Relaxed crystal structures

HgGaON (Pca21), relaxed in HSE06:
{"group": "Pca2_1", "cell": {"a": 5.821, "b": 7.021, "c": 5.46}, "sites": [["Hg", "4a", 0.034, 0.1376, 0], ["Ga", "4a", 0.0938, 0.6042, 0.0496], ["O", "4a", 0.0357, 0.1588, 0.4703], ["N", "4a", 0.1008, 0.5888, 0.4076]]}

ZnGaON (Pca21), relaxed in HSE06:
{"group": "Pca2_1", "cell": {"a": 5.573, "b": 6.427, "c": 5.208}, "sites": [["Zn", "4a", 0.079, 0.134, 0], ["Ga", "4a", 0.0876, 0.6164, 0.0011], ["O", "4a", 0.073, 0.1332, 0.3915], ["N", "4a", 0.0909, 0.6177, 0.3699]]}

CdInON (Pca21), relaxed in HSE06:
{"group": "Pca2_1", "cell": {"a": 6.2, "b": 7.156, "c": 5.728}, "sites": [["Cd", "4a", 0.0796, 0.1333, 0], ["In", "4a", 0.0871, 0.6171, 0.0012], ["O", "4a", 0.0725, 0.1339, 0.3958], ["N", "4a", 0.0908, 0.6175, 0.3733]]}

CdAlON (Pca21), relaxed in HSE06:
{"group": "Pca2_1", "cell": {"a": 5.699, "b": 6.8, "c": 5.242}, "sites": [["Cd", "4a", 0.0678, 0.1511, 0], ["Al", "4a", 0.089, 0.6067, 0.0101], ["O", "4a", 0.0411, 0.1554, 0.4378], ["N", "4a", 0.11, 0.5854, 0.3678]]}

MgGaON (Pca21), relaxed in HSE06:
{"group": "Pca2_1", "cell": {"a": 5.606, "b": 6.445, "c": 5.191}, "sites": [["Mg", "4a", 0.0856, 0.1283, 0], ["Ga", "4a", 0.0879, 0.6138, -0.0072], ["O", "4a", 0.0745, 0.131, 0.3864], ["N", "4a", 0.092, 0.6185, 0.3626]]}

BeGaON (Pca21), relaxed in HSE06:
{"group": "Pca2_1", "cell": {"a": 5.065, "b": 6.005, "c": 4.777}, "sites": [["Be", "4a", 0.087, 0.613, 0.008], ["Ga", "4a", 0.0788, 0.1366, 0.0112], ["O", "4a", 0.0986, 0.5976, 0.377], ["N", "4a", 0.0584, 0.149, 0.4084]]}
